Relaxed structures from a DFT study of SF6 adsorbed on amorphous SiO2 with 4.1 Si-CH3 per nm²

They can include metastable forms and reference structures, such as a clean host or a free molecule. Learned potentials proposed many of the starting structures, and made any amorphous part.

A slab (C6F6H24O54SSi29), relaxed in r2SCAN+rVV10 with the first 34 atoms held:
120
Lattice="12.0481 0 0 -0.1842 12.0409 0 0 0 32" pbc="T T F"
H 6.495 8.504 5
H 1.397 2.37 5.221
H 5.891 4.253 5.189
H 11.44 11.547 5.236
O 0.269 11.591 5.618
O 0.771 2.226 5.933
O 8.161 3.645 6.092
H 10.633 4.226 6.212
Si 6.606 3.958 6.436
Si 6.571 8.685 6.449
Si 0.771 0.764 6.654
O 7.192 10.182 6.744
H 2.94 4.14 6.884
Si 9.444 3.98 7.027
O 5.941 2.668 7.147
O 7.549 7.546 7.092
O 5.076 8.57 7.086
O 2.237 0.405 7.21
O 6.488 5.182 7.481
O 9.145 0.083 7.704
O 11.695 0.874 7.784
O 9.067 5.368 7.81
O 3.884 10.753 7.875
O 9.703 2.679 7.951
Si 7.654 6.183 7.968
Si 7.948 10.878 8
Si 3.326 0.06 8.346
Si 10.2 1.178 8.301
Si 4.285 9.267 8.312
O 8.806 9.659 8.647
O 2.967 8.441 8.835
O 6.863 11.426 9.101
O 5.329 9.28 9.562
O 2.308 11.819 9.685
Si 2.994 4.308 8.335
O 2.99 5.902 8.485
O 4.471 1.164 8.66
Si 5.356 2.519 8.667
O 4.36 3.741 8.986
O 1.768 3.64 9.166
O 7.327 6.459 9.525
Si 2.849 7.033 9.6
O 6.513 2.631 9.817
O 10.339 1.086 9.902
Si 9.225 9.485 10.203
O 1.425 6.82 10.351
O 10.709 10.039 10.428
O 11.71 3.271 10.601
O 4.146 7.034 10.588
Si 1.281 3.344 10.685
O 9.042 7.975 10.717
Si 7.106 11.457 10.711
O 9.024 3.137 10.833
Si 10.446 2.324 10.945
Si 4.982 8.403 10.919
Si 7.573 2.409 11.028
Si 7.702 7.09 10.962
Si 2.026 0.323 11.127
O 7.925 0.843 11.054
O 8.208 10.359 11.092
O 1.98 1.956 11.192
O 0.34 11.858 11.354
O 6.425 7.965 11.515
O 1.668 4.595 11.681
Si 11.469 10.599 11.736
Si 1.181 6.156 11.819
O 5.889 11.232 11.751
O 3.973 9.259 11.852
O 8.056 5.987 12.065
O 0.358 9.354 12.168
O 2.796 11.675 12.246
O 10.747 1.75 12.416
O 7.056 2.719 12.542
O 11.734 6.197 12.462
O 1.963 7.202 12.811
Si 3.383 10.318 12.932
O 10.422 11.168 12.854
H 10.404 4.332 13.133
H 8.939 3.443 13.297
Si 1.171 8.556 13.319
Si 5.993 11.202 13.413
Si 10.317 0.621 13.498
F 3.762 2.522 13.609
Si 8.571 5.843 13.615
C 9.497 4.251 13.734
H 7.071 9.074 13.728
H 8.305 10.322 13.7
O 8.749 0.93 13.811
O 6.202 0.683 13.945
Si 7.363 1.8 13.893
O 2.267 9.594 13.864
O 4.562 10.673 13.95
F 1.564 2.597 13.983
Si 11.315 6.67 14.008
O 9.722 6.973 13.979
C 7.304 10.089 14.052
H 6.27 5.502 14.401
O 0.054 8.065 14.376
H 9.784 3.989 14.749
C 7.119 6.105 14.726
H 6.813 7.152 14.687
F 2.892 4.212 14.758
H 0.273 0.467 14.907
S 2.858 2.64 14.882
H 11.969 4.437 14.918
F 2.82 1.074 15.013
C 11.278 0.747 15.058
H 7.294 10.111 15.144
C 11.903 5.46 15.282
H 6.445 3.479 15.435
H 11.249 1.757 15.472
C 7.24 2.738 15.472
H 0.849 5.769 15.611
H 10.858 0.064 15.801
F 4.137 2.686 15.799
H 8.157 3.235 15.775
H 7.344 5.863 15.766
H 6.974 2.013 16.244
F 1.946 2.768 16.165
H 11.253 5.469 16.161

A slab (C6F6H24O54SSi29), relaxed in r2SCAN+rVV10 with the first 34 atoms held:
120
Lattice="12.0481 0 0 -0.1842 12.0409 0 0 0 32" pbc="T T F"
H 6.495 8.504 5
H 1.397 2.37 5.221
H 5.891 4.253 5.189
H 11.44 11.547 5.236
O 0.269 11.591 5.618
O 0.771 2.226 5.933
O 8.161 3.645 6.092
H 10.633 4.226 6.212
Si 6.606 3.958 6.436
Si 6.571 8.685 6.449
Si 0.771 0.764 6.654
O 7.192 10.182 6.744
H 2.94 4.14 6.884
Si 9.444 3.98 7.027
O 5.941 2.668 7.147
O 7.549 7.546 7.092
O 5.076 8.57 7.086
O 2.237 0.405 7.21
O 6.488 5.182 7.481
O 9.145 0.083 7.704
O 11.695 0.874 7.784
O 9.067 5.368 7.81
O 3.884 10.753 7.875
O 9.703 2.679 7.951
Si 7.654 6.183 7.968
Si 7.948 10.878 8
Si 3.326 0.06 8.346
Si 10.2 1.178 8.301
Si 4.285 9.267 8.312
O 8.806 9.659 8.647
O 2.967 8.441 8.835
O 6.863 11.426 9.101
O 5.329 9.28 9.562
O 2.308 11.819 9.685
Si 2.993 4.307 8.334
O 2.986 5.901 8.489
O 4.471 1.164 8.66
Si 5.356 2.52 8.669
O 4.359 3.742 8.986
O 1.766 3.633 9.156
O 7.325 6.458 9.525
Si 2.845 7.034 9.601
O 6.508 2.633 9.826
O 10.337 1.09 9.901
Si 9.223 9.484 10.203
O 1.419 6.825 10.351
O 10.709 10.033 10.427
O 11.704 3.278 10.591
O 4.142 7.036 10.591
Si 1.275 3.344 10.675
O 9.039 7.974 10.716
Si 7.107 11.459 10.711
O 9.02 3.142 10.838
Si 10.442 2.33 10.941
Si 4.979 8.404 10.919
O 7.93 0.844 11.047
Si 7.572 2.409 11.035
Si 7.699 7.09 10.961
Si 2.024 0.324 11.125
O 8.207 10.359 11.093
O 1.97 1.956 11.188
O 0.34 11.853 11.345
O 6.421 7.964 11.514
O 1.668 4.596 11.668
Si 11.476 10.592 11.731
Si 1.179 6.154 11.817
O 3.974 9.265 11.85
O 5.891 11.242 11.754
O 8.052 5.986 12.065
O 0.368 9.348 12.159
O 2.792 11.681 12.249
O 10.752 1.757 12.41
O 11.734 6.188 12.465
O 7.062 2.705 12.555
O 1.965 7.196 12.81
Si 3.383 10.323 12.932
O 10.438 11.162 12.855
H 10.389 4.321 13.212
H 8.9 3.467 13.316
Si 1.176 8.552 13.316
F 3.801 2.767 13.385
Si 5.995 11.203 13.416
Si 10.335 0.619 13.49
Si 8.559 5.865 13.619
H 7.079 9.074 13.687
H 8.306 10.327 13.713
O 8.764 0.901 13.796
C 9.458 4.262 13.777
Si 7.387 1.784 13.904
O 2.269 9.592 13.862
O 4.56 10.679 13.949
O 6.215 0.679 13.963
F 1.649 2.701 13.978
Si 11.311 6.672 14.007
O 9.72 6.988 13.968
C 7.302 10.08 14.044
H 6.253 5.549 14.425
O 0.057 8.065 14.37
F 2.9 4.476 14.484
H 6.791 7.21 14.634
S 3.016 2.923 14.731
C 7.104 6.168 14.718
H 9.693 4.002 14.806
H 0.323 0.544 14.852
H 11.94 4.44 14.94
C 11.32 0.774 15.033
F 3.127 1.378 14.987
H 7.275 10.071 15.136
C 11.883 5.467 15.293
H 11.259 1.781 15.45
H 6.939 3.711 15.419
C 7.341 2.705 15.501
F 4.371 3.153 15.502
H 0.83 5.769 15.623
H 10.953 0.071 15.784
H 7.333 5.978 15.769
H 8.331 2.766 15.95
F 2.226 3.089 16.089
H 6.699 2.143 16.18
H 11.229 5.492 16.168

A slab (C6F6H24O54SSi29), relaxed in r2SCAN+rVV10 with the first 34 atoms held:
120
Lattice="12.0481 0 0 -0.1842 12.0409 0 0 0 32" pbc="T T F"
H 6.495 8.504 5
H 1.397 2.37 5.221
H 5.891 4.253 5.189
H 11.44 11.547 5.236
O 0.269 11.591 5.618
O 0.771 2.226 5.933
O 8.161 3.645 6.092
H 10.633 4.226 6.212
Si 6.606 3.958 6.436
Si 6.571 8.685 6.449
Si 0.771 0.764 6.654
O 7.192 10.182 6.744
H 2.94 4.14 6.884
Si 9.444 3.98 7.027
O 5.941 2.668 7.147
O 7.549 7.546 7.092
O 5.076 8.57 7.086
O 2.237 0.405 7.21
O 6.488 5.182 7.481
O 9.145 0.083 7.704
O 11.695 0.874 7.784
O 9.067 5.368 7.81
O 3.884 10.753 7.875
O 9.703 2.679 7.951
Si 7.654 6.183 7.968
Si 7.948 10.878 8
Si 3.326 0.06 8.346
Si 10.2 1.178 8.301
Si 4.285 9.267 8.312
O 8.806 9.659 8.647
O 2.967 8.441 8.835
O 6.863 11.426 9.101
O 5.329 9.28 9.562
O 2.308 11.819 9.685
Si 2.997 4.306 8.335
O 2.991 5.9 8.48
O 4.469 1.164 8.659
Si 5.356 2.518 8.666
O 4.366 3.744 8.986
O 1.778 3.632 9.171
O 7.331 6.455 9.527
Si 2.852 7.031 9.595
O 6.514 2.622 9.814
O 10.335 1.085 9.901
Si 9.223 9.485 10.204
O 1.425 6.818 10.34
O 10.702 10.05 10.436
O 11.709 3.273 10.586
O 4.149 7.03 10.583
Si 1.281 3.342 10.688
O 9.045 7.974 10.716
Si 7.104 11.454 10.711
O 9.018 3.14 10.819
Si 10.441 2.332 10.933
Si 4.984 8.398 10.918
Si 7.572 2.406 11.025
Si 7.707 7.086 10.964
Si 2.025 0.322 11.129
O 7.924 0.839 11.064
O 8.202 10.354 11.094
O 1.974 1.956 11.213
O 0.339 11.857 11.357
O 6.426 7.958 11.514
O 1.66 4.597 11.683
Si 11.458 10.609 11.747
O 5.885 11.22 11.746
Si 1.176 6.159 11.808
O 3.973 9.249 11.853
O 8.07 5.987 12.07
O 0.334 9.356 12.187
O 2.797 11.669 12.243
O 10.737 1.766 12.405
O 11.726 6.206 12.44
O 7.055 2.723 12.536
O 1.957 7.206 12.802
Si 3.381 10.313 12.928
O 10.415 11.19 12.864
H 10.413 4.304 13.157
H 8.935 3.433 13.283
Si 1.162 8.554 13.323
Si 5.993 11.191 13.407
Si 10.321 0.649 13.503
Si 8.582 5.828 13.62
C 9.494 4.229 13.739
H 7.081 9.065 13.72
H 8.306 10.324 13.72
O 8.76 0.964 13.848
O 6.212 0.672 13.931
Si 7.352 1.808 13.893
O 2.26 9.595 13.859
O 4.559 10.67 13.946
Si 11.332 6.647 14.002
O 9.738 6.945 14.002
C 7.301 10.08 14.054
O 0.061 8.044 14.386
H 6.301 5.444 14.454
H 6.796 7.126 14.627
C 7.134 6.093 14.728
H 0.358 0.709 14.781
H 9.756 3.953 14.759
H -0.068 4.384 14.849
C 11.345 0.818 15.019
F 4.363 7.846 15.061
H 7.272 10.093 15.147
C -0.072 5.407 15.22
H 11.2 1.792 15.49
C 7.133 2.747 15.458
H 6.124 3.162 15.488
H 0.956 5.683 15.462
H 7.839 3.549 15.644
H 11.089 0.046 15.747
H 7.374 5.928 15.78
H 11.407 5.432 16.152
H 7.209 2.024 16.274
F 2.503 7.567 16.253
F 4.274 6.267 16.622
S 4.02 7.824 16.594
F 3.768 9.37 16.574
F 5.538 8.074 16.94
F 3.678 7.785 18.132
